Relaxed structures: P21/m Ta2Se3(10-1) on P-4m2 InGaP2(100) [zincblende (110)]

2 cells of Ta2Se3(10-1) on 3 of InGaP2(100), with [010] along [011]; the film is strained by +2.1% and −1.2% in the plane and −0.1% along its normal. The learned potential PET-MAD placed the film on the substrate, for up to three pairs of terminations. DFT then relaxed up to 6 Å on each side of the interface, with the rest of the substrate held and the rest of the film rigid, and the same atoms of each slab alone.

The interface (18 Ga, 18 In, 36 P, 24 Se and 16 Ta atoms), relaxed in r2SCAN+rVV10:
112
Lattice="3.9847 5.7092 0 -7.9693 5.7092 0 0 0 48" pbc="T T F"
P -0.005 1.449 6.975
P -3.989 7.159 6.975
P -0.005 7.159 6.975
Ga -1.996 2.497 7.669
Ga -5.981 8.206 7.669
Ga -1.996 8.206 7.669
In 0.002 0.016 9.112
In -3.983 5.725 9.112
In 0.002 5.725 9.112
P -1.992 4.179 9.287
P 1.992 4.179 9.287
P -1.992 9.888 9.287
P 0.002 1.523 11.196
P -3.983 7.232 11.196
P 0.002 7.232 11.196
Ga -1.99 2.837 11.26
Ga -5.975 8.547 11.26
Ga -1.99 8.547 11.26
In 0 0 13.218
P -1.992 4.161 13.218
P 1.992 4.161 13.218
In -3.985 5.709 13.218
In 0 5.709 13.218
P -1.992 9.87 13.218
P 0 1.548 15.211
Ga -1.992 2.855 15.211
Ga 1.992 2.855 15.211
P -3.985 7.257 15.211
P 0 7.257 15.211
Ga -1.992 8.564 15.211
In 0 0 17.203
P -1.992 4.161 17.203
P 1.992 4.161 17.203
In -3.985 5.709 17.203
In 0 5.709 17.203
P -1.992 9.87 17.203
P 0 1.548 19.195
Ga -1.992 2.855 19.195
Ga 1.992 2.855 19.195
P -3.985 7.257 19.195
P 0 7.257 19.195
Ga -1.992 8.564 19.195
In 0 0 21.188
P -1.992 4.161 21.188
P 1.992 4.161 21.188
In -3.985 5.709 21.188
In 0 5.709 21.188
P -1.992 9.87 21.188
P 0 1.548 23.18
Ga -1.992 2.855 23.18
Ga 1.992 2.855 23.18
P -3.985 7.257 23.18
P 0 7.257 23.18
Ga -1.992 8.564 23.18
P 1.991 4.162 25.142
P -2.001 9.879 25.126
In -0.007 0.014 25.168
P -2.017 4.131 25.216
In -3.987 5.716 25.179
In -0.019 5.693 25.166
Ga 2 2.901 27.15
Ga -2.012 8.603 27.112
P -0.008 1.614 27.151
P -3.986 7.28 27.183
P -0.051 7.253 27.182
Ga -2.036 2.833 27.254
In -0.075 5.375 28.833
In -4.016 11.168 28.781
In -3.989 5.488 28.94
P -2.033 9.759 29.111
P 1.968 4.037 29.19
P -2.055 3.943 29.369
Se -6.274 6.505 31.57
Se -0.741 8.888 31.737
Se -2.759 6.174 31.758
Se -4.311 9.339 31.906
Se 2.285 6.795 31.995
Se 0.307 3.955 32.071
Ta -2.188 3.566 32.42
Ta -0.196 6.444 32.545
Ta -4.831 5.333 33.308
Ta -2.619 8.34 33.401
Ta -7.705 5.598 33.508
Ta -6.013 8.148 33.523
Ta -0.414 4.396 34.535
Ta 1.621 7.288 34.509
Se -2.925 4.051 34.846
Se -0.87 6.893 34.941
Se -4.248 7.164 35.035
Se 2.173 4.715 35.247
Se -2.269 10.087 35.188
Se 0.159 1.876 35.337
Se -0.532 4.513 37.612
Se 1.46 7.368 37.612
Se -4.02 4.902 37.73
Se -2.028 7.757 37.73
Se -5.354 8.001 37.905
Se -3.362 10.855 37.905
Ta 0.072 1.947 38.248
Ta 2.064 4.802 38.248
Ta -2.484 3.779 39.394
Ta -0.492 6.633 39.394
Ta -3.48 6.654 39.497
Ta -1.488 9.508 39.497
Ta 1.913 2.769 40.261
Ta 3.905 5.624 40.261
Se -0.559 2.38 40.797
Se 1.433 5.235 40.797
Se -5.559 5.998 41.083
Se -3.567 8.852 41.083
Se -1.962 5.532 41.201
Se 0.031 8.387 41.201

The strained slab of P21/m Ta2Se3(10-1) alone (24 Se and 16 Ta atoms), relaxed in r2SCAN+rVV10:
40
Lattice="3.9847 5.7092 0 -7.9693 5.7092 0 0 0 23.04" pbc="T T F"
Se -4.26 9.325 6.688
Se -0.709 8.894 6.769
Se -2.74 6.043 6.851
Se -6.318 6.523 6.956
Se 0.258 3.971 7.192
Se 2.258 6.78 7.204
Ta -2.221 3.551 7.704
Ta -0.225 6.432 7.712
Ta -2.732 8.315 8.432
Ta -4.806 5.204 8.452
Ta -5.745 8.528 8.619
Ta -3.905 10.978 8.616
Ta -0.405 4.423 9.708
Ta 1.571 7.256 9.711
Se -2.918 4.033 10.08
Se -0.942 6.915 10.083
Se -4.278 7.137 10.109
Se -2.289 9.987 10.289
Se 0.199 1.862 10.366
Se 2.176 4.726 10.453
Se -0.525 4.508 12.743
Se 1.468 7.362 12.743
Se -4.013 4.897 12.861
Se -2.02 7.752 12.861
Se -5.347 7.995 13.036
Se -3.354 10.85 13.036
Ta 0.08 1.942 13.379
Ta 2.072 4.797 13.379
Ta -2.477 3.773 14.525
Ta -0.484 6.628 14.525
Ta -3.472 6.648 14.628
Ta -1.48 9.503 14.628
Ta 1.921 2.764 15.392
Ta 3.913 5.618 15.392
Se -0.552 2.375 15.928
Se 1.441 5.229 15.928
Se -5.552 5.992 16.213
Se -3.559 8.847 16.213
Se -1.954 5.527 16.332
Se 0.038 8.382 16.332

The interface (18 Ga, 18 In, 36 P, 24 Se and 16 Ta atoms), relaxed in r2SCAN+rVV10:
112
Lattice="3.9847 5.7092 0 -7.9693 5.7092 0 0 0 48" pbc="T T F"
P -1.998 3.951 6.893
P 1.987 3.951 6.893
P -1.998 9.66 6.893
In -3.991 5.305 7.46
In -0.006 5.305 7.46
In -3.991 11.014 7.46
P 0.001 1.534 9.033
Ga -1.99 2.845 9.003
P -3.984 7.243 9.033
P 0.001 7.243 9.033
Ga -5.975 8.554 9.003
Ga -1.99 8.554 9.003
P -1.993 4.134 11.033
P 1.992 4.134 11.033
P -1.993 9.843 11.033
In -3.984 5.697 11.065
In 0.001 5.697 11.065
In -3.984 11.406 11.065
P 0 1.548 13.034
Ga -1.992 2.855 13.034
Ga 1.992 2.855 13.034
P -3.985 7.257 13.034
P 0 7.257 13.034
Ga -1.992 8.564 13.034
In 0 0 15.026
P -1.992 4.161 15.026
P 1.992 4.161 15.026
In -3.985 5.709 15.026
In 0 5.709 15.026
P -1.992 9.87 15.026
P 0 1.548 17.018
Ga -1.992 2.855 17.018
Ga 1.992 2.855 17.018
P -3.985 7.257 17.018
P 0 7.257 17.018
Ga -1.992 8.564 17.018
In 0 0 19.011
P -1.992 4.161 19.011
P 1.992 4.161 19.011
In -3.985 5.709 19.011
In 0 5.709 19.011
P -1.992 9.87 19.011
P 0 1.548 21.003
Ga -1.992 2.855 21.003
Ga 1.992 2.855 21.003
P -3.985 7.257 21.003
P 0 7.257 21.003
Ga -1.992 8.564 21.003
In 0 0 22.995
P -1.992 4.161 22.995
P 1.992 4.161 22.995
In -3.985 5.709 22.995
In 0 5.709 22.995
P -1.992 9.87 22.995
Ga -1.979 8.525 24.944
P 0.004 1.536 24.988
Ga -1.991 2.837 24.968
Ga 1.983 2.857 24.956
P -3.992 7.241 25.006
P 0.006 7.202 25.084
P 1.988 4.216 26.922
P -1.972 9.873 26.897
P -1.977 4.159 26.961
In -7.941 5.712 27.015
In -3.964 5.707 27.049
In -0.013 5.742 27.241
Ga -5.951 8.19 28.467
Ga -1.943 2.506 28.63
Ga -2.038 8.247 28.558
P 0.064 1.393 29.112
P -3.99 7.119 29.147
P -0.037 7.287 29.375
Se -4.084 9.92 31.527
Se 0.36 4.55 31.663
Se -1.601 1.796 31.767
Se -6.012 7.032 31.877
Se -4.629 3.904 31.997
Se -2.662 6.761 32.052
Ta -0.161 7.119 32.407
Ta -2.141 4.295 32.529
Ta 2.413 5.283 33.275
Ta 0.343 2.466 33.365
Ta -6.619 5.054 33.479
Ta -4.348 8.274 33.481
Ta -3.983 3.399 34.498
Ta -1.963 6.283 34.521
Se 0.548 6.627 34.832
Se -1.487 3.794 34.921
Se -0.108 0.64 35.088
Se 1.901 3.532 35.072
Se -4.548 5.965 35.226
Se -2.531 8.806 35.309
Se -3.828 3.306 37.583
Se -1.836 6.16 37.583
Se -0.34 2.916 37.701
Se 1.652 5.771 37.701
Se -6.975 5.527 37.876
Se -4.983 8.382 37.876
Ta -4.432 5.871 38.219
Ta -2.44 8.726 38.219
Ta -1.876 4.04 39.365
Ta 0.116 6.895 39.365
Ta -0.88 1.165 39.468
Ta 1.112 4.02 39.468
Ta -6.273 5.05 40.232
Ta -4.281 7.904 40.232
Se -3.801 5.439 40.768
Se -1.809 8.293 40.768
Se 1.199 1.821 41.053
Se 3.191 4.675 41.053
Se -2.399 2.286 41.172
Se -0.406 5.141 41.172
